Relaxed structures: monolayer MoSSe (Se side down) on NbS2

The learned potential PET-MAD placed the sheet on the contact. DFT then relaxed the sheet and the contact's outer planes.

The sheet on a slab of the contact (Mo13Nb24S61Se13), relaxed in r2SCAN+rVV10:
111
Lattice="-3.2367 11.2121 0 -8.0916 -8.4091 0 0 0 29.7794" pbc="T T F"
S -5.394 -5.606 7.067
S -7.822 -3.27 7.067
S -4.585 -2.336 7.067
S -1.349 -1.401 7.067
S -7.013 0 7.067
S -3.776 0.934 7.067
S -0.539 1.869 7.067
S -9.44 2.336 7.067
S -6.204 3.27 7.067
S -2.967 4.205 7.067
S -5.394 6.54 7.067
S -2.158 7.475 7.067
Nb -6.743 -7.008 8.618
Nb -5.934 -3.737 8.618
Nb -2.697 -2.803 8.618
Nb -8.361 -1.401 8.618
Nb -5.125 -0.467 8.618
Nb -1.888 0.467 8.618
Nb -7.552 1.869 8.618
Nb -4.316 2.803 8.618
Nb -1.079 3.737 8.618
Nb -6.743 5.139 8.618
Nb -3.506 6.073 8.618
Nb -2.697 9.343 8.618
S -5.394 -5.606 10.155
S -7.822 -3.27 10.155
S -4.585 -2.336 10.155
S -1.349 -1.401 10.155
S -7.013 0 10.155
S -3.776 0.934 10.155
S -0.539 1.869 10.155
S -9.44 2.336 10.155
S -6.204 3.27 10.155
S -2.967 4.205 10.155
S -5.394 6.54 10.155
S -2.158 7.475 10.155
S -7.286 -5.163 13.05
S -6.467 -1.86 13.048
S -8.104 3.736 13.047
S -4.043 7.933 13.041
S -8.087 -8.397 13.058
S -4.048 -4.204 13.087
S -3.258 -0.921 13.057
S -8.902 0.469 13.098
S -5.652 1.39 13.051
S -2.427 2.335 13.118
S -4.833 4.681 13.052
S -1.634 5.602 13.056
Nb -9.126 -4.631 14.616
Nb -6 -3.731 14.592
Nb -2.654 -2.757 14.593
Nb -8.35 -1.455 14.597
Nb -5.139 -0.466 14.605
Nb -1.872 0.408 14.619
Nb -7.502 1.901 14.597
Nb -4.376 2.815 14.616
Nb -9.976 4.2 14.603
Nb -6.721 5.081 14.59
Nb -3.504 6.088 14.601
Nb -2.756 9.354 14.599
S -4.051 -4.205 16.088
S -8.9 0.468 16.117
S -2.427 2.337 16.136
S -7.274 -5.168 16.166
S -6.478 -1.871 16.159
S -3.269 -0.931 16.164
S -5.661 1.389 16.177
S -11.315 2.807 16.172
S -8.089 3.732 16.153
S -4.835 4.697 16.158
S -1.632 5.614 16.17
S -4.048 7.945 16.163
Se -7.179 -4.199 19.497
Se -8.799 -1.409 19.478
Se -5.55 -1.407 19.494
Se -2.316 -1.418 19.495
Se -10.421 1.392 19.479
Se -7.188 1.395 19.481
Se -3.944 1.39 19.482
Se -0.71 1.401 19.483
Se -8.812 4.208 19.499
Se -5.579 4.19 19.5
Se -2.334 4.194 19.483
Se -7.18 6.999 19.513
Se -3.949 6.985 19.496
Mo -7.189 -6.073 21.185
Mo -8.805 -3.274 21.178
Mo -5.562 -3.272 21.193
Mo -7.182 -0.473 21.174
Mo -3.937 -0.474 21.183
Mo -0.704 -0.473 21.178
Mo -8.806 2.328 21.176
Mo -5.568 2.321 21.18
Mo -2.329 2.328 21.177
Mo -7.189 5.129 21.196
Mo -3.95 5.122 21.185
Mo -5.558 7.93 21.193
Mo -2.326 7.932 21.174
S -7.189 -4.204 22.706
S -8.8 -1.406 22.695
S -5.562 -1.4 22.703
S -2.319 -1.407 22.704
S -10.418 1.39 22.696
S -7.188 1.391 22.697
S -3.945 1.393 22.699
S -0.713 1.395 22.7
S -8.812 4.194 22.706
S -5.567 4.186 22.707
S -2.328 4.194 22.7
S -7.182 7.001 22.715
S -3.937 6.993 22.704

The sheet on a slab of the contact (MoNb2S5Se), relaxed in r2SCAN+rVV10:
9
Lattice="3.2367 0 0 -1.6183 2.803 0 0 0 29.8338" pbc="T T F"
S 0 1.869 7.154
Nb 1.618 0.934 8.747
S 0 1.869 10.326
S -1.592 2.796 13.228
Nb 1.645 0.927 14.809
S -1.591 2.795 16.399
Se 1.662 0.917 19.502
Mo 0.044 1.852 21.192
S 1.663 0.917 22.713
